Relaxed crystal structures

Cs2BiGaBr6 (Fm-3m), relaxed in r2SCAN+rVV10:
{"group": "Fm-3m", "cell": {"a": 11.413}, "sites": [["Cs", "8c", 0.25, 0.25, 0.25], ["Bi", "4a", 0, 0, 0], ["Ga", "4b", 0.5, 0.5, 0.5], ["Br", "24e", 0.2496, 0, 0]]}

Cs2BiAuBr6 (Fm-3m), relaxed in r2SCAN+rVV10:
{"group": "Fm-3m", "cell": {"a": 11.22}, "sites": [["Cs", "8c", 0.25, 0.25, 0.25], ["Bi", "4a", 0, 0, 0], ["Au", "4b", 0.5, 0.5, 0.5], ["Br", "24e", 0.2538, 0, 0]]}

Rb2AgBiBr6 (Fm-3m), relaxed in r2SCAN+rVV10:
{"group": "Fm-3m", "cell": {"a": 11.184}, "sites": [["Rb", "8c", 0.25, 0.25, 0.25], ["Bi", "4a", 0, 0, 0], ["Ag", "4b", 0.5, 0.5, 0.5], ["Br", "24e", 0.2531, 0, 0]]}

Cs2AgBiBr6 (I4/m), relaxed in r2SCAN+rVV10:
{"group": "I4/m", "cell": {"a": 7.894, "c": 11.339}, "sites": [["Cs", "4d", 0, 0.5, 0.25], ["Bi", "2a", 0, 0, 0], ["Ag", "2b", 0, 0, 0.5], ["Br", "4e", 0, 0, 0.2514], ["Br", "8h", 0.283, 0.2231, 0]]}

AgBiBr4 (Imma), relaxed in r2SCAN+rVV10:
{"group": "Imma", "cell": {"a": 7.991, "b": 8.256, "c": 11.471}, "sites": [["Bi", "4b", 0, 0, 0.5], ["Ag", "4c", 0.25, 0.25, 0.25], ["Br", "8h", 0, 0.0091, 0.2523], ["Br", "8i", 0.2549, 0.25, 0.512]]}
